Relaxed crystal structures

SrCaNi2O4 (I4/mmm), relaxed in r2SCAN:
{"group": "I4/mmm", "cell": {"a": 5.385, "c": 6.716}, "sites": [["Sr", "2a", 0, 0, 0], ["Ca", "2b", 0, 0, 0.5], ["Ni", "4d", 0, 0.5, 0.25], ["O", "8f", 0.25, 0.25, 0.25]]}

SrCaNi2O4 (I4/mmm), no spin, relaxed in r2SCAN:
{"group": "I4/mmm", "cell": {"a": 5.332, "c": 6.763}, "sites": [["Sr", "2a", 0, 0, 0], ["Ca", "2b", 0, 0, 0.5], ["Ni", "4d", 0, 0.5, 0.25], ["O", "8f", 0.25, 0.25, 0.25]]}

BaSrNi2O4 (I4/mmm), relaxed in r2SCAN:
{"group": "I4/mmm", "cell": {"a": 5.473, "c": 7.433}, "sites": [["Sr", "2a", 0, 0, 0], ["Ba", "2b", 0, 0, 0.5], ["Ni", "4d", 0, 0.5, 0.25], ["O", "8f", 0.25, 0.25, 0.25]]}

Mg5Ni3O8 (I4/mmm), relaxed in r2SCAN:
{"group": "I4/mmm", "cell": {"a": 5.931, "c": 8.379}, "sites": [["Ni", "2a", 0, 0, 0], ["Mg", "2b", 0, 0, 0.5], ["Ni", "4c", 0, 0.5, 0], ["Mg", "8f", 0.25, 0.25, 0.25], ["O", "4e", 0, 0, 0.2519], ["O", "4d", 0, 0.5, 0.25], ["O", "8h", 0.2506, 0.2506, 0]]}

Li2MgNiO4 (I4/mmm), relaxed in r2SCAN:
{"group": "I4/mmm", "cell": {"a": 4.073, "c": 7.912}, "sites": [["Ni", "2a", 0, 0, 0], ["Mg", "2b", 0, 0, 0.5], ["Li", "4d", 0, 0.5, 0.25], ["O", "4c", 0, 0.5, 0], ["O", "4e", 0, 0, 0.2273]]}

Li8Zn2Ni6O15 (I4/mmm), relaxed in r2SCAN:
{"group": "I4/mmm", "cell": {"a": 8.011, "c": 7.998}, "sites": [["Ni", "4e", 0, 0, 0.2522], ["Ni", "8i", 0.2407, 0, 0], ["Zn", "4d", 0, 0.5, 0.25], ["Li", "8f", 0.25, 0.25, 0.25], ["Li", "8j", 0.2556, 0.5, 0], ["O", "8h", 0.2315, 0.2315, 0], ["O", "16n", 0, 0.2344, 0.2347], ["O", "2b", 0, 0, 0.5], ["O", "4c", 0, 0.5, 0]]}

Mg4Ni2GeO8 (I4/mmm), relaxed in r2SCAN:
{"group": "I4/mmm", "cell": {"a": 5.905, "c": 8.357}, "sites": [["Ge", "2a", 0, 0, 0], ["Ni", "4c", 0, 0.5, 0], ["Mg", "8f", 0.25, 0.25, 0.25], ["O", "4e", 0, 0, 0.2278], ["O", "4d", 0, 0.5, 0.25], ["O", "8h", 0.2276, 0.2276, 0]]}

Li2Mg9Ni4HfO16 (I4/mmm), relaxed in r2SCAN:
{"group": "I4/mmm", "cell": {"a": 8.439, "c": 8.379}, "sites": [["Hf", "2a", 0, 0, 0], ["Mg", "2b", 0, 0, 0.5], ["Li", "4c", 0, 0.5, 0], ["Ni", "8h", 0.2541, 0.2541, 0], ["Mg", "16n", 0, 0.2618, 0.2568], ["O", "4e", 0, 0, 0.247], ["O", "8i", 0.2457, 0, 0], ["O", "8j", 0.2573, 0.5, 0], ["O", "4d", 0, 0.5, 0.25], ["O", "8f", 0.25, 0.25, 0.25]]}

Mg5Ni2RuO8 (I4/mmm), relaxed in r2SCAN:
{"group": "I4/mmm", "cell": {"a": 5.957, "c": 8.406}, "sites": [["Ru", "2a", 0, 0, 0], ["Mg", "2b", 0, 0, 0.5], ["Ni", "4c", 0, 0.5, 0], ["Mg", "8f", 0.25, 0.25, 0.25], ["O", "4e", 0, 0, 0.2568], ["O", "4d", 0, 0.5, 0.25], ["O", "8h", 0.2551, 0.2551, 0]]}

CaMg5Ni2O8 (I4/mmm), relaxed in r2SCAN:
{"group": "I4/mmm", "cell": {"a": 6.034, "c": 8.565}, "sites": [["Ca", "2a", 0, 0, 0], ["Mg", "2b", 0, 0, 0.5], ["Ni", "4c", 0, 0.5, 0], ["Mg", "8f", 0.25, 0.25, 0.25], ["O", "4e", 0, 0, 0.259], ["O", "4d", 0, 0.5, 0.25], ["O", "8h", 0.2608, 0.2608, 0]]}

BaNiSi2O6 (I4/mmm), relaxed in PBEsol:
{"group": "I4/mmm", "cell": {"a": 6.987, "c": 11.008}, "sites": [["Ba", "4d", 0, 0.5, 0.25], ["Ni", "4e", 0, 0, 0.1241], ["Si", "8h", 0.2687, 0.2687, 0], ["O", "8j", 0.2292, 0.5, 0], ["O", "16m", 0.1876, 0.1876, 0.1278]]}

YbMg11Ni4O16 (I4/mmm), relaxed in r2SCAN:
{"group": "I4/mmm", "cell": {"a": 8.477, "c": 8.504}, "sites": [["Yb", "2a", 0, 0, 0], ["Mg", "2b", 0, 0, 0.5], ["Mg", "4c", 0, 0.5, 0], ["Ni", "8h", 0.2516, 0.2516, 0], ["Mg", "16n", 0, 0.254, 0.2555], ["O", "4e", 0, 0, 0.2615], ["O", "8i", 0.2621, 0, 0], ["O", "8j", 0.2494, 0.5, 0], ["O", "4d", 0, 0.5, 0.25], ["O", "8f", 0.25, 0.25, 0.25]]}
